Relaxed point defects in Mg2GaSbN4 (Pmn21)

Each is one defect in a periodic cell, named by the atoms that it adds and removes. Nearby atoms may have rearranged, and its site needn't be the most stable one. Unless it was free, the lattice is the bulk crystal's, which may come from another functional.

Mn in place of one Mg atom (Ga8Mg15MnN32Sb8, charge +3, atomic moments summing to 1.9 μB), loosely relaxed in r2SCAN:
64
Lattice="6.5499 5.8716 -5.3396 6.5499 -5.8716 -5.3396 -6.5499 5.8716 -5.3396" pbc="T T T"
Mg 4.915 4.914 -13.347
N 4.928 6.91 -12.789
N 6.554 3.84 -12.713
N 3.27 3.87 -12.665
Mg 4.941 0.926 -10.704
Mg 11.435 0.938 -10.703
Mn 1.632 0.982 -10.702
Mg 8.183 0.981 -10.678
Ga 3.257 3.938 -10.743
Sb 6.552 3.869 -10.709
Mg 4.896 6.843 -10.668
Mg 1.641 6.871 -10.688
N 0.183 1.893 -10.068
N 3.093 1.915 -10.11
N 1.66 4.836 -10.096
N 4.871 4.81 -10.109
N 6.514 2.021 -9.991
N 9.856 2.065 -10.036
N 0.019 7.939 -9.986
N 3.255 7.981 -10.034
Mg 1.642 -0.957 -7.975
Mg 4.913 -0.974 -8.018
Mg 8.193 -0.953 -8.046
Ga 0.015 1.942 -7.973
Sb 3.249 1.972 -7.98
Ga 6.554 1.987 -8.044
Sb 9.821 2.022 -8.039
Mg -1.616 4.883 -8.011
Mg 1.636 4.904 -7.99
Mg 4.886 4.897 -8.025
Sb -3.202 7.908 -8.017
Ga 0.023 7.874 -8.027
Sb 3.256 7.898 -8.03
N 4.917 1.03 -7.451
N 6.565 -2.049 -7.378
N 1.619 1.009 -7.4
N 8.175 1.037 -7.445
N 0.01 3.781 -7.38
N 6.538 3.837 -7.374
N -1.6 6.889 -7.441
N 1.623 6.904 -7.438
N 4.903 6.895 -7.441
N 3.272 -1.991 -7.323
N 3.269 3.83 -7.332
N -3.273 3.881 -7.318
Ga 3.27 -1.976 -5.369
Sb 6.583 -1.976 -5.403
Sb 0.021 3.837 -5.369
Ga -3.194 3.907 -5.398
Ga 3.252 3.875 -5.361
Sb 6.481 3.887 -5.402
Mg 1.632 0.948 -5.325
Mg 4.932 0.965 -5.326
N -4.912 5.093 -4.85
N 4.934 -1.066 -4.764
N -1.613 4.836 -4.766
N 1.652 4.837 -4.792
N 4.866 4.843 -4.761
N 1.647 -1.024 -4.73
N 3.264 2.02 -4.659
N 0.012 1.981 -4.613
Ga -0.08 2.01 -2.688
Mg 1.635 -0.993 -2.649
N 1.627 1.079 -1.848

Mn in place of one Mg atom (Ga8Mg15MnN32Sb8, charge +1, atomic moments summing to 3.7 μB), loosely relaxed in r2SCAN:
64
Lattice="6.5499 5.8716 -5.3396 6.5499 -5.8716 -5.3396 -6.5499 5.8716 -5.3396" pbc="T T T"
Mg 4.914 4.904 -13.355
N 4.925 6.901 -12.775
N 6.551 3.827 -12.71
N 3.276 3.868 -12.672
Mg 11.478 0.949 -10.683
Mn 1.652 1 -10.666
Mg 4.906 0.957 -10.696
Mg 8.186 0.978 -10.675
Ga 3.269 3.933 -10.734
Sb 6.553 3.87 -10.712
Mg 4.908 6.847 -10.671
Mg 1.637 6.861 -10.685
N 3.167 2.047 -10.066
N 4.892 4.833 -10.106
N 1.657 4.857 -10.102
N 0.108 1.972 -9.978
N 6.522 2.016 -9.996
N 9.855 2.052 -10.036
N 0 7.886 -9.988
N 3.267 7.944 -10.032
Mg 1.634 -0.968 -8.016
Mg 4.91 -0.977 -8.01
Mg 8.191 -0.966 -8.023
Ga 0.005 1.97 -7.989
Sb 3.251 2.006 -8.003
Ga 6.547 1.987 -8.045
Sb 9.825 2.012 -8.035
Mg -1.635 4.898 -8.006
Mg 1.635 4.911 -8
Mg 4.906 4.899 -8.013
Ga 0.01 7.857 -8.033
Sb 3.278 7.886 -8.031
N 4.912 1.031 -7.458
N 6.559 -2.057 -7.362
N 1.621 1.017 -7.414
N 8.172 1.032 -7.445
N 0.002 3.813 -7.365
N 6.542 3.821 -7.371
N -1.617 6.901 -7.44
N 1.632 6.907 -7.431
N 4.93 6.899 -7.432
N 3.271 -2.003 -7.321
N -3.273 3.863 -7.318
N 3.269 3.861 -7.325
Ga 3.275 -1.981 -5.369
Sb 6.575 -1.99 -5.373
Ga -3.268 3.901 -5.376
Sb -0.002 3.859 -5.362
Ga 3.262 3.891 -5.364
Sb 6.521 3.857 -5.379
Mg 1.637 0.961 -5.328
Mg 4.919 0.965 -5.344
N 4.918 -1.049 -4.763
N -1.65 4.845 -4.764
N 1.642 4.845 -4.773
N 4.886 4.838 -4.767
N -4.937 4.903 -4.805
N 1.652 -1.033 -4.749
N 3.276 2.044 -4.701
N 0.005 2.004 -4.636
Mg 1.639 -0.981 -2.655
Ga -0.004 1.981 -2.689
Sb 3.3 2.018 -2.706
N 1.66 1.028 -2.043

Mn in place of one Mg atom (Ga8Mg15MnN32Sb8, charge -1, atomic moments summing to 3.9 μB), relaxed in r2SCAN:
64
Lattice="6.5499 5.8716 -5.3396 6.5499 -5.8716 -5.3396 -6.5499 5.8716 -5.3396" pbc="T T T"
Mg 4.913 4.902 -13.349
N 4.931 6.896 -12.772
N 6.551 3.822 -12.711
N 3.277 3.866 -12.66
Mn 1.635 0.946 -10.703
Mg 4.902 0.97 -10.68
Mg 8.186 0.974 -10.678
Mg 11.476 0.97 -10.683
Ga 3.273 3.906 -10.707
Sb 6.549 3.87 -10.705
Mg 1.636 6.849 -10.683
Mg 4.915 6.845 -10.679
N 1.659 4.857 -10.103
N 4.896 4.85 -10.102
N 0.007 2.017 -9.981
N 6.545 2.01 -9.993
N 3.269 2.065 -10.035
N 9.831 2.053 -10.043
N -0.003 7.876 -9.988
N 3.276 7.921 -10.038
Mg 1.64 -0.962 -8.007
Mg 4.91 -0.97 -8.008
Mg 8.189 -0.971 -8.008
Ga 0.003 1.979 -8.024
Sb 3.27 2.006 -8.027
Ga 6.548 1.979 -8.038
Sb 9.827 2.003 -8.037
Mg -1.641 4.903 -8.011
Mg 1.64 4.904 -8.011
Mg 4.911 4.903 -8.01
Ga 0 7.851 -8.033
Sb 3.273 7.876 -8.032
N 6.55 -2.049 -7.368
N 1.618 1.029 -7.415
N 4.93 1.025 -7.436
N 8.17 1.027 -7.437
N 0 3.825 -7.372
N 6.547 3.819 -7.371
N -1.62 6.899 -7.432
N 1.618 6.898 -7.431
N 4.932 6.899 -7.434
N 3.274 -2.007 -7.32
N -3.273 3.861 -7.32
N 3.275 3.869 -7.318
Ga 3.275 -1.975 -5.365
Sb 6.552 -1.993 -5.362
Ga -3.264 3.888 -5.366
Sb 0.002 3.875 -5.365
Ga 3.275 3.9 -5.365
Sb 6.544 3.863 -5.364
Mg 1.637 0.973 -5.329
Mg 4.912 0.972 -5.343
N 1.656 -1.027 -4.76
N 4.888 -1.019 -4.762
N -4.889 4.826 -4.759
N -1.654 4.849 -4.761
N 1.657 4.851 -4.761
N 4.894 4.85 -4.761
N -0.001 2.016 -4.654
N 3.277 2.058 -4.707
Mg 1.639 -0.98 -2.669
Ga -0.007 1.987 -2.7
Sb 3.279 2.01 -2.701
N 1.617 1.024 -2.121

Mn in place of one Mg atom (Ga8Mg15MnN32Sb8, charge -3, atomic moments summing to 3.9 μB), loosely relaxed in r2SCAN:
64
Lattice="6.5499 5.8716 -5.3396 6.5499 -5.8716 -5.3396 -6.5499 5.8716 -5.3396" pbc="T T T"
Mg 4.965 4.946 -13.391
N 3.285 4.071 -12.817
N 4.942 6.917 -12.759
N 6.555 3.813 -12.698
N 3.245 2.056 -11.005
Ga 3.272 3.962 -10.854
Mn 1.634 0.919 -10.778
Mg 4.912 0.958 -10.773
Mg 8.172 0.978 -10.676
Mg 11.494 0.974 -10.682
Sb 0.027 3.868 -10.674
Sb 6.523 3.858 -10.683
Mg 1.637 6.84 -10.682
Mg 4.916 6.836 -10.676
N 4.866 4.848 -10.077
N 1.692 4.857 -10.075
N 0.034 1.995 -9.954
N 6.515 1.987 -9.965
N 9.831 2.032 -10.033
N 0.032 7.893 -9.996
N 3.276 7.925 -10.045
Sb 3.271 1.993 -8.06
Ga 0.019 7.843 -8.051
Mg 1.642 -0.926 -7.956
Mg 4.914 -0.936 -7.955
Mg 8.146 -0.931 -8.046
Ga 0.057 1.958 -7.979
Ga 6.497 1.954 -7.99
Sb 9.83 1.998 -8.023
Mg -1.632 4.88 -8.038
Mg 1.684 4.874 -7.967
Mg 4.868 4.87 -7.966
Sb 3.274 7.877 -8.037
Sb -3.273 7.924 -7.774
N -1.523 6.835 -7.542
N 8.163 1.046 -7.426
N -0.001 3.825 -7.375
N 6.547 3.815 -7.374
N 1.637 6.898 -7.426
N 4.912 6.897 -7.43
N 6.553 -2.059 -7.349
N 3.276 -2.011 -7.321
N 1.602 1.018 -7.263
N 4.95 1.01 -7.28
N -3.274 3.864 -7.31
N 3.274 3.849 -7.181
Ga 3.275 -1.992 -5.366
Ga -3.268 3.905 -5.35
Sb -0.014 3.885 -5.369
Sb 6.557 3.87 -5.37
Ga 3.274 3.855 -5.258
Mg 1.667 0.992 -5.193
Mg 4.876 0.992 -5.208
N 1.658 -1.07 -4.762
N 4.879 -1.059 -4.763
N 1.618 4.873 -4.769
N 4.931 4.872 -4.773
N -0.038 2.037 -4.655
N -4.883 4.829 -4.725
N -1.666 4.865 -4.735
N 3.275 2.074 -4.506
Mg 1.627 -1.005 -2.695
Ga -0.023 1.978 -2.707
N 1.521 0.956 -2.231

Mn in place of one Mg atom (Ga8Mg15MnN32Sb8, charge -2, atomic moments summing to 4.5 μB), relaxed in r2SCAN:
64
Lattice="6.5499 5.8716 -5.3396 6.5499 -5.8716 -5.3396 -6.5499 5.8716 -5.3396" pbc="T T T"
Mg 4.913 4.901 -13.349
N 4.938 6.891 -12.769
N 6.552 3.82 -12.716
N 3.276 3.866 -12.662
Mn 1.636 0.954 -10.708
Mg 4.902 0.97 -10.68
Mg 8.186 0.973 -10.678
Mg 11.475 0.969 -10.683
Ga 3.273 3.908 -10.707
Sb 6.55 3.877 -10.703
Mg 1.635 6.849 -10.683
Mg 4.915 6.844 -10.679
N 1.666 4.861 -10.1
N 4.889 4.854 -10.099
N 0.003 2.019 -9.982
N 6.545 2.009 -9.994
N 3.27 2.068 -10.04
N 9.83 2.054 -10.048
N -0.002 7.877 -9.991
N 3.276 7.922 -10.043
Mg 1.64 -0.962 -8.008
Mg 4.911 -0.971 -8.009
Mg 8.189 -0.971 -8.009
Ga 0.002 1.975 -8.023
Sb 3.27 1.997 -8.024
Ga 6.548 1.976 -8.036
Sb 9.827 1.996 -8.035
Mg -1.64 4.902 -8.011
Mg 1.64 4.903 -8.011
Mg 4.912 4.901 -8.01
Ga 0.002 7.848 -8.034
Sb 3.273 7.87 -8.03
N 6.55 -2.052 -7.373
N 1.609 1.024 -7.412
N 4.938 1.02 -7.432
N 8.161 1.022 -7.434
N 0 3.823 -7.376
N 6.548 3.818 -7.375
N -1.61 6.894 -7.429
N 1.611 6.893 -7.428
N 4.938 6.895 -7.432
N 3.274 -2.006 -7.322
N -3.273 3.862 -7.321
N 3.275 3.868 -7.32
Ga 3.275 -1.973 -5.365
Sb 6.552 -1.985 -5.36
Ga -3.264 3.891 -5.366
Sb 0.002 3.883 -5.363
Ga 3.275 3.904 -5.366
Sb 6.545 3.873 -5.361
Mg 1.637 0.972 -5.33
Mg 4.913 0.973 -5.343
N 1.664 -1.023 -4.757
N 4.881 -1.015 -4.759
N -4.878 4.831 -4.754
N -1.662 4.853 -4.758
N 1.665 4.855 -4.758
N 4.885 4.855 -4.758
N -0.002 2.015 -4.657
N 3.278 2.06 -4.713
Mg 1.639 -0.979 -2.668
Ga -0.009 1.984 -2.702
Sb 3.283 2.003 -2.698
N 1.607 1.021 -2.124

Mn in place of one Mg atom (Ga8Mg15MnN32Sb8, atomic moments summing to 4.5 μB), loosely relaxed in r2SCAN:
64
Lattice="6.5499 5.8716 -5.3396 6.5499 -5.8716 -5.3396 -6.5499 5.8716 -5.3396" pbc="T T T"
Mg 4.913 4.902 -13.348
N 4.924 6.9 -12.774
N 6.551 3.823 -12.706
N 3.276 3.865 -12.659
Mn 1.635 0.95 -10.702
Mg 4.903 0.97 -10.679
Mg 8.185 0.973 -10.678
Mg 11.474 0.97 -10.682
Ga 3.273 3.902 -10.707
Sb 6.55 3.865 -10.706
Mg 1.636 6.849 -10.683
Mg 4.915 6.845 -10.678
N 4.903 4.846 -10.105
N 1.649 4.851 -10.107
N 0.004 2.02 -9.979
N 6.545 2.011 -9.991
N 3.269 2.063 -10.029
N 9.83 2.051 -10.038
N -0.002 7.877 -9.986
N 3.276 7.919 -10.033
Mg 1.639 -0.963 -8.006
Mg 4.91 -0.97 -8.008
Mg 8.189 -0.97 -8.009
Ga 0.002 1.982 -8.023
Sb 3.269 2.011 -8.027
Ga 6.549 1.982 -8.038
Sb 9.828 2.01 -8.039
Mg -1.64 4.904 -8.009
Mg 1.639 4.904 -8.011
Mg 4.912 4.903 -8.01
Ga 0.001 7.854 -8.033
Sb 3.274 7.882 -8.035
N 6.551 -2.048 -7.364
N 1.624 1.032 -7.419
N 4.923 1.03 -7.438
N 8.178 1.031 -7.44
N 0 3.826 -7.366
N 6.548 3.821 -7.365
N -1.627 6.903 -7.434
N 1.626 6.902 -7.434
N 4.925 6.903 -7.437
N 3.274 -2.008 -7.319
N -3.273 3.861 -7.319
N 3.275 3.868 -7.319
Ga 3.275 -1.979 -5.365
Sb 6.551 -2 -5.366
Ga -3.264 3.885 -5.367
Sb 0 3.868 -5.367
Ga 3.275 3.898 -5.367
Sb 6.544 3.856 -5.366
Mg 1.637 0.973 -5.33
Mg 4.913 0.973 -5.342
N 1.648 -1.03 -4.762
N 4.898 -1.024 -4.764
N -4.898 4.821 -4.761
N -1.648 4.845 -4.763
N 1.649 4.846 -4.765
N 4.902 4.845 -4.764
N -0.001 2.016 -4.652
N 3.277 2.057 -4.703
Mg 1.639 -0.978 -2.667
Ga -0.007 1.989 -2.701
Sb 3.282 2.016 -2.705
N 1.626 1.031 -2.124

Mn in place of one Mg atom (Ga8Mg15MnN32Sb8, charge +2, atomic moments summing to 2.9 μB), loosely relaxed in r2SCAN:
64
Lattice="6.5499 5.8716 -5.3396 6.5499 -5.8716 -5.3396 -6.5499 5.8716 -5.3396" pbc="T T T"
Mg 4.919 4.91 -13.354
N 4.936 6.909 -12.793
N 6.555 3.832 -12.711
N 3.274 3.883 -12.666
Mg 4.922 0.945 -10.695
Mg 11.463 0.939 -10.696
Mn 1.644 0.973 -10.674
Mg 8.186 0.981 -10.676
Ga 3.266 3.942 -10.733
Sb 6.554 3.874 -10.708
Mg 4.908 6.845 -10.671
Mg 1.639 6.866 -10.688
N 0.159 1.944 -10.057
N 3.131 2.014 -10.103
N 4.886 4.828 -10.107
N 1.661 4.858 -10.096
N 6.52 2.021 -9.994
N 9.861 2.059 -10.039
N 0.001 7.894 -9.986
N 3.265 7.953 -10.033
Mg 1.638 -0.973 -8.009
Mg 4.908 -0.974 -8.017
Mg 8.192 -0.953 -8.039
Ga 0.016 1.957 -7.998
Sb 3.253 1.995 -8.011
Ga 6.551 1.987 -8.046
Sb 9.826 2.019 -8.04
Mg -1.627 4.891 -8.007
Mg 1.636 4.909 -7.994
Mg 4.897 4.899 -8.016
Sb -3.229 7.909 -8.01
Ga 0.013 7.861 -8.029
Sb 3.262 7.888 -8.03
N 4.91 1.033 -7.457
N 6.562 -2.041 -7.374
N 1.624 1.008 -7.427
N 8.176 1.037 -7.447
N 0.007 3.792 -7.377
N 6.537 3.824 -7.371
N -1.615 6.895 -7.434
N 1.624 6.904 -7.43
N 4.915 6.899 -7.436
N 3.269 -1.999 -7.323
N 3.268 3.841 -7.326
N -3.271 3.87 -7.316
Ga 3.273 -1.977 -5.368
Sb 6.585 -1.97 -5.392
Sb 0.01 3.848 -5.366
Ga -3.235 3.894 -5.384
Ga 3.258 3.878 -5.358
Sb 6.503 3.855 -5.387
Mg 1.633 0.953 -5.339
Mg 4.914 0.962 -5.33
N -4.934 4.963 -4.851
N 4.926 -1.058 -4.763
N -1.634 4.838 -4.768
N 1.648 4.841 -4.786
N 4.879 4.834 -4.766
N 1.652 -1.024 -4.729
N 3.256 2.027 -4.66
N 0.015 1.992 -4.616
Ga -0.05 2.005 -2.677
Mg 1.634 -0.986 -2.632
N 1.634 1.058 -1.891
